Relaxed structures: amorphous Ba2Y2O5 on GaN

The learned potential PET-MAD made the insulator by melting and quenching. DFT then relaxed each cell, the stacks only partly.

A periodic stack with two interfaces, and hydrogen caps where the channel is cut (Ba22Ga120H18N120O64Y22), relaxed in r2SCAN:
366
Lattice="9.5674 5.5237 0 -9.5674 5.5237 0 0 0 51.7388" pbc="T T T"
Ga -6.377 5.476 0.41
Ga 6.393 5.534 0.428
N -0.006 1.819 0.606
N -1.64 4.607 0.555
N 1.628 4.574 0.575
N -6.394 7.343 0.648
N -0.021 7.339 0.58
N -3.205 7.354 0.646
N 3.186 7.369 0.644
N 1.569 10.09 0.638
N -3.183 1.855 0.693
N -4.771 4.572 0.685
N 4.789 4.595 0.678
N -1.58 10.105 0.652
Ga -0.002 1.841 2.549
Ga -1.601 4.612 2.524
Ga 1.592 4.603 2.544
Ga -0.004 7.355 2.535
Ga -3.184 1.871 2.638
Ga 3.183 1.863 2.62
Ga -4.754 4.591 2.626
Ga 4.762 4.594 2.633
Ga -3.186 7.358 2.563
Ga 3.185 7.368 2.57
Ga -1.57 10.106 2.618
Ga 1.568 10.106 2.613
N 0 0 3.237
N -4.784 2.762 3.237
N -1.595 2.762 3.237
N 1.595 2.762 3.237
N 4.784 2.762 3.237
N -6.378 5.524 3.237
N -3.189 5.524 3.237
N 0 5.524 3.237
N 3.189 5.524 3.237
N 6.378 5.524 3.237
N -1.595 8.286 3.237
N 1.595 8.286 3.237
Ga 0 0 5.194
Ga -4.784 2.762 5.194
Ga -1.595 2.762 5.194
Ga 1.595 2.762 5.194
Ga 4.784 2.762 5.194
Ga -6.378 5.524 5.194
Ga -3.189 5.524 5.194
Ga 0 5.524 5.194
Ga 3.189 5.524 5.194
Ga 6.378 5.524 5.194
Ga -1.595 8.286 5.194
Ga 1.595 8.286 5.194
N -3.189 1.841 5.834
N 0 1.841 5.834
N 3.189 1.841 5.834
N -7.973 4.603 5.834
N -4.784 4.603 5.834
N -1.595 4.603 5.834
N 1.595 4.603 5.834
N 4.784 4.603 5.834
N 7.973 4.603 5.834
N -3.189 7.365 5.834
N 0 7.365 5.834
N 3.189 7.365 5.834
Ga -3.189 1.841 7.791
Ga 0 1.841 7.791
Ga 3.189 1.841 7.791
Ga -7.973 4.603 7.791
Ga -4.784 4.603 7.791
Ga -1.595 4.603 7.791
Ga 1.595 4.603 7.791
Ga 4.784 4.603 7.791
Ga 7.973 4.603 7.791
Ga -3.189 7.365 7.791
Ga 0 7.365 7.791
Ga 3.189 7.365 7.791
N 0 0 8.432
N -4.784 2.762 8.432
N -1.595 2.762 8.432
N 1.595 2.762 8.432
N 4.784 2.762 8.432
N -6.378 5.524 8.432
N -3.189 5.524 8.432
N 0 5.524 8.432
N 3.189 5.524 8.432
N 6.378 5.524 8.432
N -1.595 8.286 8.432
N 1.595 8.286 8.432
Ga 0 0 10.389
Ga -4.784 2.762 10.389
Ga -1.595 2.762 10.389
Ga 1.595 2.762 10.389
Ga 4.784 2.762 10.389
Ga -6.378 5.524 10.389
Ga -3.189 5.524 10.389
Ga 0 5.524 10.389
Ga 3.189 5.524 10.389
Ga 6.378 5.524 10.389
Ga -1.595 8.286 10.389
Ga 1.595 8.286 10.389
N -3.189 1.841 11.029
N 0 1.841 11.029
N 3.189 1.841 11.029
N -7.973 4.603 11.029
N -4.784 4.603 11.029
N -1.595 4.603 11.029
N 1.595 4.603 11.029
N 4.784 4.603 11.029
N 7.973 4.603 11.029
N -3.189 7.365 11.029
N 0 7.365 11.029
N 3.189 7.365 11.029
H -3.189 1.841 12.049
H 0 1.841 12.049
H 3.189 1.841 12.049
H -7.973 4.603 12.049
H -1.595 4.603 12.049
H 4.784 4.603 12.049
H -3.189 7.365 12.049
H 0 7.365 12.049
H 3.189 7.365 12.049
H -3.189 1.841 16.009
H 0 1.841 16.009
H 3.189 1.841 16.009
H -7.973 4.603 16.009
H -1.595 4.603 16.009
H 4.784 4.603 16.009
H -3.189 7.365 16.009
H 0 7.365 16.009
H 3.189 7.365 16.009
N -3.189 1.841 17.029
N 0 1.841 17.029
N 3.189 1.841 17.029
N -7.973 4.603 17.029
N -4.784 4.603 17.029
N -1.595 4.603 17.029
N 1.595 4.603 17.029
N 4.784 4.603 17.029
N 7.973 4.603 17.029
N -3.189 7.365 17.029
N 0 7.365 17.029
N 3.189 7.365 17.029
Ga 0 0 17.669
Ga -4.784 2.762 17.669
Ga -1.595 2.762 17.669
Ga 1.595 2.762 17.669
Ga 4.784 2.762 17.669
Ga -6.378 5.524 17.669
Ga -3.189 5.524 17.669
Ga 0 5.524 17.669
Ga 3.189 5.524 17.669
Ga 6.378 5.524 17.669
Ga -1.595 8.286 17.669
Ga 1.595 8.286 17.669
N 0 0 19.626
N -4.784 2.762 19.626
N -1.595 2.762 19.626
N 1.595 2.762 19.626
N 4.784 2.762 19.626
N -6.378 5.524 19.626
N -3.189 5.524 19.626
N 0 5.524 19.626
N 3.189 5.524 19.626
N 6.378 5.524 19.626
N -1.595 8.286 19.626
N 1.595 8.286 19.626
Ga -3.189 1.841 20.266
Ga 0 1.841 20.266
Ga 3.189 1.841 20.266
Ga -7.973 4.603 20.266
Ga -4.784 4.603 20.266
Ga -1.595 4.603 20.266
Ga 1.595 4.603 20.266
Ga 4.784 4.603 20.266
Ga 7.973 4.603 20.266
Ga -3.189 7.365 20.266
Ga 0 7.365 20.266
Ga 3.189 7.365 20.266
N -3.189 1.841 22.223
N 0 1.841 22.223
N 3.189 1.841 22.223
N -7.973 4.603 22.223
N -4.784 4.603 22.223
N -1.595 4.603 22.223
N 1.595 4.603 22.223
N 4.784 4.603 22.223
N 7.973 4.603 22.223
N -3.189 7.365 22.223
N 0 7.365 22.223
N 3.189 7.365 22.223
Ga 0 0 22.863
Ga -4.784 2.762 22.863
Ga -1.595 2.762 22.863
Ga 1.595 2.762 22.863
Ga 4.784 2.762 22.863
Ga -6.378 5.524 22.863
Ga -3.189 5.524 22.863
Ga 0 5.524 22.863
Ga 3.189 5.524 22.863
Ga 6.378 5.524 22.863
Ga -1.595 8.286 22.863
Ga 1.595 8.286 22.863
N 0 0 24.82
N -4.784 2.762 24.82
N -1.595 2.762 24.82
N 1.595 2.762 24.82
N 4.784 2.762 24.82
N -6.378 5.524 24.82
N -3.189 5.524 24.82
N 0 5.524 24.82
N 3.189 5.524 24.82
N 6.378 5.524 24.82
N -1.595 8.286 24.82
N 1.595 8.286 24.82
Ga -0.033 1.82 25.379
Ga -1.615 4.618 25.398
Ga 1.602 4.646 25.39
Ga -6.338 7.348 25.421
Ga -3.187 1.855 25.544
Ga -7.966 4.609 25.476
Ga -4.779 4.604 25.496
Ga 4.789 4.614 25.507
Ga -3.188 7.36 25.505
Ga -0.004 7.358 25.511
Ga 3.186 7.365 25.499
Ga -1.59 10.121 25.536
N -0.016 1.853 27.316
N 1.621 4.626 27.345
N -1.678 4.682 27.279
N 3.217 1.878 27.39
N -7.938 4.64 27.396
N -4.802 4.624 27.434
N 3.166 7.344 27.445
N -3.221 7.368 27.445
Ga 1.591 2.771 27.526
N 4.811 4.665 27.462
N -0.002 7.277 27.489
N -1.544 10.125 27.522
N -3.127 1.938 27.59
Ga -1.439 2.946 28.012
Ga -0.043 5.352 27.998
Ga -4.865 2.81 28.14
Ga 4.81 2.82 28.119
Ga -3.217 5.526 28.142
Ga 3.185 5.511 28.143
Ga -9.483 5.571 28.12
Ga -6.362 5.559 28.105
Ga 1.564 8.321 28.079
Ga 6.424 5.56 28.189
Ga -1.608 8.222 28.164
O -0.357 3.948 29.438
O 0.419 0.49 29.86
O 4.673 2.878 29.931
O -6.202 5.924 29.903
O 4.344 8.363 29.946
O 1.463 8.553 29.863
O -3.098 5.307 29.972
O 2.902 5.301 29.988
O 6.423 5.596 30.022
O -1.691 7.992 29.962
Ba 1.794 2.576 30.73
Ba -3.042 2.594 31.036
Y 2.851 7.232 31.06
Y -4.44 6.615 31.233
Ba -1.073 10.015 31.211
Y -7.289 4.722 31.341
Ba -0.965 6.099 31.271
Y 4.917 4.595 31.395
O 4.445 6.532 32.32
O 1.597 8.414 32.443
O 4.057 2.771 32.649
O -8.19 6.226 32.631
O -5.464 5.229 32.723
O 6.541 4.557 32.885
O -2.865 6.583 32.856
O -2.399 3.183 33.443
Y -6.642 6.913 34.08
Y -3.706 4.961 34.263
Y -3.449 8.467 34.297
Ba 0.583 9.492 34.394
Ba 5.613 6.643 34.525
Y -0.746 3.194 34.865
O 1.447 2.937 35.121
O -4.647 6.758 35.206
O -1.544 8.469 35.362
O -1.609 5.004 35.659
O -4.582 3.418 35.816
O -7.436 5.551 35.831
O 5.297 4.344 35.965
O 1.462 7.836 36.083
O -1.079 1.766 36.38
Ba 2.597 4.865 36.524
Y -0.507 6.826 36.511
Y -6.466 3.824 36.892
Y 1.095 1.468 37.104
Ba 7.713 4.671 37.384
Ba -4.591 7.467 37.631
Ba -2.922 3.864 37.855
O 2.552 2.791 38.066
O 0.657 5.743 38.202
O -1.361 7.85 38.172
O -5.203 5.108 38.293
O -9.088 5.678 38.694
O 2.57 8.353 38.844
Y 0.523 7.659 39.428
O -3.345 2.179 39.708
Y 4.137 7.407 40.06
Ba 1.651 4.151 40.31
Ba -6.905 5.372 40.252
Ba -0.928 1.409 40.732
O -0.757 8.522 41.128
O 3.902 5.552 41.184
O 1.139 6.505 41.233
O 1.422 1.723 41.706
O 3.602 8.591 41.737
O -0.819 4.119 41.917
Y -1.056 6.443 42.034
Ba -3.432 3.813 42.493
Ba 5.935 4.539 42.522
O -3.144 6.296 42.591
Y 2.775 6.736 42.837
O 8.037 6.006 43.034
Ba 0.293 9.587 43.101
Ba 0.553 2.924 43.752
O -0.649 7.28 43.939
O 4.582 6.561 44.08
O 1.963 5.137 44.42
O 2.109 8.159 44.594
O 5.703 3.944 45.007
O -3.492 3.703 45.058
Ba -2.972 6.976 45.066
Ba 7.11 6.632 45.341
Y 0.744 6.705 45.534
Y 4.161 8.404 45.522
Y 3.916 4.968 45.65
O -0.516 1.917 46.721
O -1.024 7.008 46.839
O 4.717 6.663 46.924
O 3.486 3.6 47.341
O -5.717 3.955 47.395
O 1.745 6.369 47.518
Ba -3.05 3.936 48.218
Ba -5.884 6.526 48.622
Y 3.386 7.666 48.61
Ba 5.857 4.351 48.661
Y 2.098 4.519 48.748
Y -0.135 1.642 48.783
Y -0.189 7.294 48.803
O 1.592 2.58 49.799
O 0.131 5.382 49.806
O -3.764 5.665 49.843
O 1.609 8.202 49.839
O -1.774 8.352 49.847
O 0.001 10.891 49.838
O -1.671 2.568 49.867
O -4.621 2.724 49.934
O 3.492 5.648 49.881
O 4.537 2.902 49.96
Ga -0.006 5.473 51.64
Ga -3.259 5.558 51.572
Ga -1.643 8.266 51.648
Ga -0.007 11.011 51.631
Ga 1.584 2.719 51.666
Ga -1.611 2.752 51.67
Ga 3.235 5.551 51.702
Ga 1.587 8.249 51.655
Ga -4.772 8.26 51.713
Ga 4.791 8.27 51.707

A periodic stack with two interfaces, and hydrogen caps where the channel is cut (Ba22Ga120H18N120O64Y22), relaxed in r2SCAN:
366
Lattice="9.5674 5.5237 0 -9.5674 5.5237 0 0 0 50.8144" pbc="T T T"
Ga 1.452 2.86 0.086
Ga -0.029 5.326 0.119
Ga -3.074 5.554 0.068
Ga -1.403 2.825 0.183
Ga -1.593 8.26 0.335
N -3.107 1.919 0.536
N 3.135 1.925 0.532
N 0.023 7.282 0.531
N 1.577 10.074 0.522
N 4.815 4.573 0.589
N 7.917 4.608 0.566
N -4.778 4.717 0.611
N 3.296 7.346 0.571
N 0.04 1.716 0.722
N -3.198 7.379 0.708
N -1.607 4.592 0.842
N 1.628 4.647 0.768
Ga -3.189 1.851 2.541
Ga 3.186 1.854 2.53
Ga 4.789 4.595 2.535
Ga 3.21 7.358 2.533
Ga 1.592 10.123 2.51
Ga 0.01 1.817 2.64
Ga -4.79 4.616 2.558
Ga 7.962 4.636 2.57
Ga 0.028 7.348 2.594
Ga -3.214 7.362 2.639
Ga -1.602 4.603 2.715
Ga 1.612 4.61 2.66
N 0 0 3.237
N -4.784 2.762 3.237
N -1.595 2.762 3.237
N 1.595 2.762 3.237
N 4.784 2.762 3.237
N -6.378 5.524 3.237
N -3.189 5.524 3.237
N 0 5.524 3.237
N 3.189 5.524 3.237
N 6.378 5.524 3.237
N -1.595 8.286 3.237
N 1.595 8.286 3.237
Ga 0 0 5.194
Ga -4.784 2.762 5.194
Ga -1.595 2.762 5.194
Ga 1.595 2.762 5.194
Ga 4.784 2.762 5.194
Ga -6.378 5.524 5.194
Ga -3.189 5.524 5.194
Ga 0 5.524 5.194
Ga 3.189 5.524 5.194
Ga 6.378 5.524 5.194
Ga -1.595 8.286 5.194
Ga 1.595 8.286 5.194
N -3.189 1.841 5.835
N 0 1.841 5.835
N 3.189 1.841 5.835
N -7.973 4.603 5.835
N -4.784 4.603 5.835
N -1.595 4.603 5.835
N 1.595 4.603 5.835
N 4.784 4.603 5.835
N 7.973 4.603 5.835
N -3.189 7.365 5.835
N 0 7.365 5.835
N 3.189 7.365 5.835
Ga -3.189 1.841 7.792
Ga 0 1.841 7.792
Ga 3.189 1.841 7.792
Ga -7.973 4.603 7.792
Ga -4.784 4.603 7.792
Ga -1.595 4.603 7.792
Ga 1.595 4.603 7.792
Ga 4.784 4.603 7.792
Ga 7.973 4.603 7.792
Ga -3.189 7.365 7.792
Ga 0 7.365 7.792
Ga 3.189 7.365 7.792
N 0 0 8.432
N -4.784 2.762 8.432
N -1.595 2.762 8.432
N 1.595 2.762 8.432
N 4.784 2.762 8.432
N -6.378 5.524 8.432
N -3.189 5.524 8.432
N 0 5.524 8.432
N 3.189 5.524 8.432
N 6.378 5.524 8.432
N -1.595 8.286 8.432
N 1.595 8.286 8.432
Ga 0 0 10.389
Ga -4.784 2.762 10.389
Ga -1.595 2.762 10.389
Ga 1.595 2.762 10.389
Ga 4.784 2.762 10.389
Ga -6.378 5.524 10.389
Ga -3.189 5.524 10.389
Ga 0 5.524 10.389
Ga 3.189 5.524 10.389
Ga 6.378 5.524 10.389
Ga -1.595 8.286 10.389
Ga 1.595 8.286 10.389
N -3.189 1.841 11.029
N 0 1.841 11.029
N 3.189 1.841 11.029
N -7.973 4.603 11.029
N -4.784 4.603 11.029
N -1.595 4.603 11.029
N 1.595 4.603 11.029
N 4.784 4.603 11.029
N 7.973 4.603 11.029
N -3.189 7.365 11.029
N 0 7.365 11.029
N 3.189 7.365 11.029
H -3.189 1.841 12.049
H 0 1.841 12.049
H 3.189 1.841 12.049
H -7.973 4.603 12.049
H -1.595 4.603 12.049
H 4.784 4.603 12.049
H -3.189 7.365 12.049
H 0 7.365 12.049
H 3.189 7.365 12.049
H -3.189 1.841 16.009
H 0 1.841 16.009
H 3.189 1.841 16.009
H -7.973 4.603 16.009
H -1.595 4.603 16.009
H 4.784 4.603 16.009
H -3.189 7.365 16.009
H 0 7.365 16.009
H 3.189 7.365 16.009
N -3.189 1.841 17.029
N 0 1.841 17.029
N 3.189 1.841 17.029
N -7.973 4.603 17.029
N -4.784 4.603 17.029
N -1.595 4.603 17.029
N 1.595 4.603 17.029
N 4.784 4.603 17.029
N 7.973 4.603 17.029
N -3.189 7.365 17.029
N 0 7.365 17.029
N 3.189 7.365 17.029
Ga 0 0 17.669
Ga -4.784 2.762 17.669
Ga -1.595 2.762 17.669
Ga 1.595 2.762 17.669
Ga 4.784 2.762 17.669
Ga -6.378 5.524 17.669
Ga -3.189 5.524 17.669
Ga 0 5.524 17.669
Ga 3.189 5.524 17.669
Ga 6.378 5.524 17.669
Ga -1.595 8.286 17.669
Ga 1.595 8.286 17.669
N 0 0 19.626
N -4.784 2.762 19.626
N -1.595 2.762 19.626
N 1.595 2.762 19.626
N 4.784 2.762 19.626
N -6.378 5.524 19.626
N -3.189 5.524 19.626
N 0 5.524 19.626
N 3.189 5.524 19.626
N 6.378 5.524 19.626
N -1.595 8.286 19.626
N 1.595 8.286 19.626
Ga -3.189 1.841 20.266
Ga 0 1.841 20.266
Ga 3.189 1.841 20.266
Ga -7.973 4.603 20.266
Ga -4.784 4.603 20.266
Ga -1.595 4.603 20.266
Ga 1.595 4.603 20.266
Ga 4.784 4.603 20.266
Ga 7.973 4.603 20.266
Ga -3.189 7.365 20.266
Ga 0 7.365 20.266
Ga 3.189 7.365 20.266
N -3.189 1.841 22.223
N 0 1.841 22.223
N 3.189 1.841 22.223
N -7.973 4.603 22.223
N -4.784 4.603 22.223
N -1.595 4.603 22.223
N 1.595 4.603 22.223
N 4.784 4.603 22.223
N 7.973 4.603 22.223
N -3.189 7.365 22.223
N 0 7.365 22.223
N 3.189 7.365 22.223
Ga 0 0 22.863
Ga -4.784 2.762 22.863
Ga -1.595 2.762 22.863
Ga 1.595 2.762 22.863
Ga 4.784 2.762 22.863
Ga -6.378 5.524 22.863
Ga -3.189 5.524 22.863
Ga 0 5.524 22.863
Ga 3.189 5.524 22.863
Ga 6.378 5.524 22.863
Ga -1.595 8.286 22.863
Ga 1.595 8.286 22.863
N 0 0 24.82
N -4.784 2.762 24.82
N -1.595 2.762 24.82
N 1.595 2.762 24.82
N 4.784 2.762 24.82
N -6.378 5.524 24.82
N -3.189 5.524 24.82
N 0 5.524 24.82
N 3.189 5.524 24.82
N 6.378 5.524 24.82
N -1.595 8.286 24.82
N 1.595 8.286 24.82
Ga -4.796 4.631 25.439
Ga 7.983 4.641 25.433
Ga -3.223 7.343 25.431
Ga 0.027 7.347 25.434
Ga 3.167 7.361 25.424
Ga -3.161 1.824 25.454
Ga 3.174 1.849 25.519
Ga 0.011 1.852 25.532
Ga -1.599 4.595 25.493
Ga 1.587 4.603 25.521
Ga 4.793 4.597 25.469
Ga 1.593 10.126 25.533
N -4.827 4.617 27.395
N -1.637 4.571 27.419
N 4.822 4.579 27.384
N 8.007 4.625 27.391
N -3.211 7.312 27.396
N 6.388 7.314 27.427
N -0.011 7.362 27.395
N 3.173 7.394 27.373
N 0.021 1.872 27.487
N 3.159 1.868 27.468
N 1.576 4.687 27.49
N 1.587 10.104 27.496
Ga -1.629 8.286 27.579
Ga -4.766 2.758 27.66
Ga 3.278 5.55 28.007
Ga 4.777 2.762 28.11
Ga -3.212 5.464 28.136
Ga -0.123 5.537 28.132
Ga 0.016 0.031 28.177
Ga -1.598 2.754 28.179
Ga 1.596 2.855 28.224
Ga 6.386 5.462 28.155
Ga -6.402 5.552 28.16
Ga 1.576 8.252 28.177
O 3.568 5.782 29.785
O -3.505 5.225 29.891
O 6.694 5.156 29.903
O -0.38 5.68 29.948
O -4.54 8.238 29.877
O 0.006 0.068 30.008
O -1.813 2.666 29.95
O -6.391 5.607 29.995
O 1.518 7.846 29.959
O 1.65 3.144 30.057
Y 1.663 5.56 30.68
Ba -1.021 8.586 30.863
Y 1.575 1.122 31.147
Ba 3.714 8.721 31.213
Y 7.643 6.514 31.339
Y -4.539 6.577 31.266
Ba 4.846 4.539 31.571
Ba -2.033 4.463 31.709
O 5.761 7.131 32.283
O -2.65 7.158 32.286
O -0.113 1.786 32.591
O 3.326 1.982 32.658
O -4.749 4.881 32.73
O 2.417 5.544 32.694
O 7.896 4.664 32.787
O -7.821 4.876 32.818
Ba 1.437 3.388 33.858
Y 0.045 10.986 33.971
Y -6.175 5.81 34.098
Ba 4.446 6.819 34.388
Ba -2.629 8.323 34.497
O 1.494 1.26 35.117
O -0.525 9.768 35.744
O -5.107 6.071 35.973
O 5.577 5.234 36.207
O 3.762 8.087 36.579
Y 7.584 4.52 37.313
O -2.788 8.094 37.269
Ba 4.263 2.674 37.411
Ba 1.212 8.31 37.407
Ba 0.651 1.344 37.597
Y -5.272 4.663 37.655
Y 5.078 6.707 37.852
O -0.247 3.652 38.226
O -7.288 4.906 38.319
O 7.378 6.452 38.403
O -4.129 3.195 38.796
O -0.702 9.462 39.066
O 2.313 2.542 39.261
Y -2.068 3.056 39.274
O 4.183 5.566 39.349
O -4.808 6.25 39.281
Ba -1.958 7.143 39.498
O 0.81 6.882 39.697
Y 0.791 4.596 39.93
Y -6.907 6.082 40.275
O -1.392 4.665 40.627
Y 7.974 5.463 40.722
Ba 4.303 3.479 40.868
Y 0.865 8.806 40.884
O -2.501 1.884 41.048
O -9.001 5.598 41.021
O -6.694 3.931 41.11
Ba 4.245 7.391 41.319
O -2.547 9.088 41.323
Ba -3.924 5.176 41.696
O 1.205 3.763 41.9
O -5.924 6.644 42.383
Ba -1.222 2.969 42.859
O 0.213 8.583 43.006
O 4.203 4.023 43.238
O 8.004 5.622 43.252
O 2.757 6.514 43.278
Y -1.928 9.002 43.419
O -3.876 3.349 43.485
Ba -8.137 5.678 43.543
O -2.957 6.824 43.57
Y 2.045 4.424 43.722
Ba 5.363 5.995 44.336
Y -5.04 7.661 44.273
Y 1.446 7.498 44.631
O 0.108 5.28 44.665
O 2.386 2.601 45.02
Y -1.774 6.111 45.202
O 2.553 9.344 45.166
O 6.168 3.607 45.278
Y -4.761 3.932 45.282
O -5.083 6.21 46.111
O -0.58 7.732 46.14
O 2.539 6.284 46.31
O 5.264 7.585 46.343
O -2.84 4.656 46.455
Ba 2.956 2.742 47.467
Ba -2.48 9.25 47.545
Ba 1.494 9.944 47.469
Ba 0.533 5.826 47.673
Ba -2.325 2.526 47.829
Y 3.884 6.856 47.922
Y -4.295 5.646 48.066
O 9.198 5.532 48.841
O 5.92 5.863 48.845
O -4.654 3.258 48.896
O -6.415 5.78 48.881
O -4.404 7.91 48.877
O 1.826 7.876 48.874
O 2.918 5.076 48.988
O -2.411 5.642 49.183
O 0.008 3.649 49.65
Ga 6.298 5.598 50.623
Ga -0.045 11.009 50.626
Ga -4.725 2.899 50.707
Ga -6.423 5.582 50.7
Ga 1.686 8.206 50.671
Ga -4.746 8.269 50.659
Ga 3.199 5.444 50.757
